Relaxed structures: P21/c NdSe2(100) on Fd-3m Ge(110)

2 cells of NdSe2(100) on 3 of Ge(110), with [010] along [1-10]; the film is strained by +1.0% and −4.4% in the plane and +1.5% along its normal. The learned potential PET-MAD placed the film on the substrate, for up to three pairs of terminations. DFT then relaxed up to 6 Å on each side of the interface, with the rest of the substrate held and the rest of the film rigid, and the same atoms of each slab alone.

The interface (66 Ge, 6 H, 24 Nd and 48 Se atoms), relaxed in r2SCAN+rVV10:
144
Lattice="4.0008 0 0 0 16.974 0 0 0 60.48" pbc="T T F"
H 0.011 1.942 6.54
H 2.002 5.136 6.537
H 0.011 7.6 6.54
H 2.002 10.793 6.537
H 0.011 13.258 6.54
H 2.002 16.451 6.537
Ge 0.004 2.852 7.782
Ge 2.004 4.229 7.782
Ge 0.004 8.509 7.782
Ge 2.004 9.887 7.782
Ge 0.004 14.168 7.782
Ge 2.004 15.545 7.782
Ge 2.004 0.001 9.754
Ge 0.004 1.418 9.753
Ge 2.004 5.659 9.754
Ge 0.004 7.076 9.753
Ge 2.004 11.317 9.754
Ge 0.004 12.734 9.753
Ge 0.002 2.829 11.756
Ge 2.003 4.246 11.756
Ge 0.002 8.487 11.756
Ge 2.003 9.904 11.756
Ge 0.002 14.145 11.756
Ge 2.003 15.562 11.756
Ge 2 0 13.757
Ge 0 1.415 13.757
Ge 2 5.658 13.757
Ge 0 7.072 13.757
Ge 2 11.316 13.757
Ge 0 12.73 13.757
Ge 0 2.829 15.757
Ge 2 4.244 15.757
Ge 0 8.487 15.757
Ge 2 9.902 15.757
Ge 0 14.145 15.757
Ge 2 15.559 15.757
Ge 2 0 17.757
Ge 0 1.415 17.757
Ge 2 5.658 17.757
Ge 0 7.072 17.757
Ge 2 11.316 17.757
Ge 0 12.73 17.757
Ge 0 2.829 19.758
Ge 2 4.244 19.758
Ge 0 8.487 19.758
Ge 2 9.902 19.758
Ge 0 14.145 19.758
Ge 2 15.559 19.758
Ge 2 0 21.758
Ge 0 1.415 21.758
Ge 2 5.658 21.758
Ge 0 7.072 21.758
Ge 2 11.316 21.758
Ge 0 12.73 21.758
Ge 0.003 8.511 23.692
Ge 2.003 9.867 23.691
Ge 0 14.2 23.743
Ge 0.001 2.758 23.845
Ge 2.002 4.191 23.756
Ge 2 15.636 23.855
Ge 2.011 5.794 25.595
Ge 2.003 11.284 25.64
Ge 0.002 12.65 25.602
Ge 0.011 7.153 25.684
Ge 3.998 1.481 26.015
Ge 1.997 16.972 26.026
Ge 2.009 9.702 27.5
Ge 2.007 4.452 27.586
Ge 1.994 14.979 27.609
Ge 0.006 8.325 27.81
Ge 3.996 13.564 27.823
Ge 0.01 3.077 27.944
Se 1.995 5.806 29.828
Se 2.009 10.43 29.951
Se 2.037 1.636 30.162
Se 2.013 14.827 30.218
Nd 0.149 8.078 30.833
Nd 3.918 3.736 30.942
Nd 3.912 12.549 30.864
Nd 0.091 16.766 31.227
Se 2.257 8.083 33.14
Se 3.724 6.058 33.193
Se 0.298 10.332 33.187
Se 1.761 12.344 33.198
Se 1.794 3.899 33.272
Se 3.74 14.539 33.32
Se 0.279 1.884 33.379
Se 2.218 16.589 33.425
Nd 2.126 1.78 35.64
Nd 1.913 6.023 35.637
Nd 2.126 10.268 35.64
Nd 1.913 14.51 35.637
Se 3.999 3.916 36.464
Se 0.04 8.159 36.465
Se 3.999 12.403 36.464
Se 0.04 16.646 36.465
Se 2.042 1.812 38.706
Se 1.997 6.056 38.704
Se 2.042 10.299 38.706
Se 1.997 14.543 38.704
Nd 3.913 3.948 39.531
Nd 0.126 8.19 39.531
Nd 3.913 12.435 39.531
Nd 0.126 16.677 39.531
Se 0.287 1.862 41.895
Se 1.748 3.882 41.888
Se 3.751 6.108 41.893
Se 2.288 8.128 41.887
Se 0.287 10.349 41.895
Se 1.748 12.369 41.888
Se 3.751 14.595 41.893
Se 2.288 16.615 41.887
Nd 1.913 6.041 44.248
Nd 1.913 14.528 44.248
Nd 2.126 1.799 44.251
Nd 2.126 10.286 44.251
Se 3.999 3.934 45.075
Se 0.04 8.178 45.075
Se 3.999 12.421 45.075
Se 0.04 16.665 45.075
Se 2.042 1.83 47.317
Se 1.997 6.074 47.315
Se 2.042 10.317 47.317
Se 1.997 14.561 47.315
Nd 3.913 3.966 48.142
Nd 0.126 8.208 48.141
Nd 3.913 12.453 48.142
Nd 0.126 16.695 48.141
Se 1.753 3.896 50.545
Se 3.76 6.124 50.548
Se 2.284 8.142 50.545
Se 1.753 12.383 50.545
Se 3.76 14.611 50.548
Se 2.284 16.629 50.545
Se 0.277 1.879 50.55
Se 0.277 10.365 50.55
Nd 2.125 1.808 52.927
Nd 1.913 6.053 52.925
Nd 2.125 10.295 52.927
Nd 1.913 14.54 52.925
Se 3.992 3.945 53.837
Se 0.048 8.188 53.839
Se 3.992 12.432 53.837
Se 0.048 16.675 53.839

The strained slab of P21/c NdSe2(100) alone (24 Nd and 48 Se atoms), relaxed in r2SCAN+rVV10:
72
Lattice="4.0008 0 0 0 16.974 0 0 0 38.4" pbc="T T F"
Se 2.057 1.798 7.349
Se 1.993 6.042 7.349
Se 2.057 10.285 7.349
Se 1.993 14.529 7.349
Nd 3.908 3.943 8.28
Nd 0.141 8.187 8.28
Nd 3.908 12.43 8.28
Nd 0.141 16.674 8.28
Se 0.28 1.848 10.611
Se 1.763 3.868 10.595
Se 3.768 6.092 10.61
Se 2.287 8.113 10.596
Se 0.28 10.335 10.611
Se 1.763 12.355 10.595
Se 3.768 14.579 10.61
Se 2.287 16.6 10.596
Nd 2.131 1.788 12.949
Nd 1.918 6.03 12.947
Nd 2.131 10.275 12.949
Nd 1.918 14.517 12.947
Se 0.003 3.923 13.774
Se 0.045 8.167 13.774
Se 0.003 12.41 13.774
Se 0.045 16.654 13.774
Se 2.047 1.819 16.015
Se 2.002 6.063 16.013
Se 2.047 10.306 16.015
Se 2.002 14.55 16.013
Nd 3.918 3.955 16.84
Nd 0.131 8.198 16.84
Nd 3.918 12.442 16.84
Nd 0.131 16.685 16.84
Se 0.292 1.869 19.204
Se 1.753 3.889 19.197
Se 3.756 6.115 19.203
Se 2.293 8.135 19.196
Se 0.292 10.356 19.204
Se 1.753 12.376 19.197
Se 3.756 14.602 19.203
Se 2.293 16.622 19.196
Nd 2.131 1.806 21.56
Nd 1.918 6.048 21.557
Nd 2.131 10.293 21.56
Nd 1.918 14.536 21.557
Se 0.003 3.942 22.384
Se 0.045 8.185 22.385
Se 0.003 12.428 22.384
Se 0.045 16.672 22.385
Se 2.047 1.837 24.626
Se 2.002 6.081 24.624
Se 2.047 10.324 24.626
Se 2.002 14.568 24.624
Nd 3.918 3.973 25.451
Nd 0.131 8.216 25.451
Nd 3.918 12.46 25.451
Nd 0.131 16.703 25.451
Se 0.281 1.886 27.86
Se 1.758 3.903 27.855
Se 3.765 6.132 27.858
Se 2.289 8.149 27.855
Se 0.281 10.373 27.86
Se 1.758 12.39 27.855
Se 3.765 14.619 27.858
Se 2.289 16.636 27.855
Nd 2.13 1.816 30.237
Nd 1.918 6.06 30.235
Nd 2.13 10.303 30.237
Nd 1.918 14.547 30.235
Se 3.997 3.952 31.146
Se 0.053 8.196 31.149
Se 3.997 12.439 31.146
Se 0.053 16.683 31.149
